Relaxed structures from a DFT study of the aqueous cleavage of the Ge-H bond of GeH(SiH3)(OH)-H (a cluster model of SiGe) by F⁻; 3 further explicit waters

They can include metastable forms and fragments. Learned potentials proposed many of the starting structures.

The reactants' complex (1 F, 1 Ge, 12 H, 4 O and 1 Si atoms, charge -1, singlet), relaxed in B3LYP-D4 in a continuum of water:
19
pbc="F F F"
O -0.173 -1.831 0.665
Ge 1.466 -1.112 1.023
Si 1.909 0.691 -0.496
H 1.468 -0.658 2.499
F -2.007 -0.026 0.895
O -2.017 0.625 -1.607
O -0.673 -1.814 -2.09
O -0.881 1.912 2.208
H -0.895 -1.147 0.794
H 2.425 -2.303 0.837
H 2.057 0.179 -1.882
H 3.17 1.373 -0.1
H 0.799 1.677 -0.461
H -1.403 1.369 -1.698
H -2.027 0.418 -0.627
H -0.437 -1.95 -1.145
H -1.142 -0.951 -2.066
H -0.333 2.377 1.56
H -1.307 1.172 1.691

The products' complex (1 F, 1 Ge, 12 H, 4 O and 1 Si atoms, charge -1, singlet), relaxed in B3LYP-D4 in a continuum of water:
19
pbc="F F F"
O -0.522 -1.089 -1.003
Ge -0.954 -0.471 0.782
Si 1.27 0.198 1.332
H 1.497 -3.246 1.389
F -1.454 0.316 2.579
O 0.889 0.532 -2.567
O -2.094 0.81 0.087
O -0.58 2.624 -1.389
H -1.157 2.033 -0.85
H -1.674 -1.764 1.213
H 2.263 -0.149 0.281
H 1.691 -0.448 2.602
H 1.294 1.671 1.529
H 1.805 0.461 -2.258
H 0.376 -0.115 -1.998
H -2.487 1.275 0.844
H -1.299 -1.456 -1.453
H 0.013 1.991 -1.849
H 1.124 -3.172 0.73

An intermediate (1 F, 1 Ge, 12 H, 4 O and 1 Si atoms, charge -1, singlet), relaxed in B3LYP-D4 in a continuum of water:
19
pbc="F F F"
O 1.73 1.75 -0.677
Ge 0.232 0.721 -1.383
Si -1.408 1.175 0.288
H 1.061 -0.57 -1.378
F -1.372 -0.603 -2.091
O -1.073 -2.657 -0.559
O 2.011 0.448 1.653
O 0.848 -2.12 1.443
H 1.495 2.683 -0.558
H 0.099 1.429 -2.744
H -2.649 1.698 -0.344
H -0.934 2.195 1.265
H -1.757 -0.053 1.046
H -1.23 -1.874 -1.165
H -1.915 -2.792 -0.102
H 1.946 1.003 0.825
H 1.553 0.963 2.335
H 1.177 -1.195 1.428
H 0.188 -2.199 0.719

An intermediate (1 F, 1 Ge, 12 H, 4 O and 1 Si atoms, charge -1, singlet), relaxed in B3LYP-D4 in a continuum of water:
19
pbc="F F F"
O 2.072 0.616 0.13
Ge 1.398 -0.513 1.33
Si -0.377 -1.952 0.589
H 0.531 1.087 -1.652
F 0.61 0.602 2.551
O -1.716 1.759 -0.888
O 0.887 -1.113 -2.814
O -2.011 1.372 1.843
H 1.405 0.831 -0.624
H 2.583 -1.068 2.133
H -1.036 -2.487 1.806
H -1.343 -1.191 -0.232
H 0.224 -3.06 -0.19
H -1.896 1.52 0.874
H -0.792 1.491 -1.202
H -1.792 2.695 -1.131
H 0.743 -0.235 -2.351
H -1.116 1.158 2.161
H 1.626 -1.513 -2.332

A reactant or product on its own (1 Ge, 6 H, 1 O and 1 Si atoms, singlet), relaxed in B3LYP-D4 in a continuum of water:
9
pbc="F F F"
O 0.934 -1.454 -1.025
Ge 0.444 0.295 -0.756
Si -0.856 0.219 1.249
H 1.469 -1.551 -1.828
H -0.347 0.748 -2.002
H 1.74 1.126 -0.638
H -2.026 -0.675 1.054
H -1.332 1.587 1.578
H -0.026 -0.295 2.367
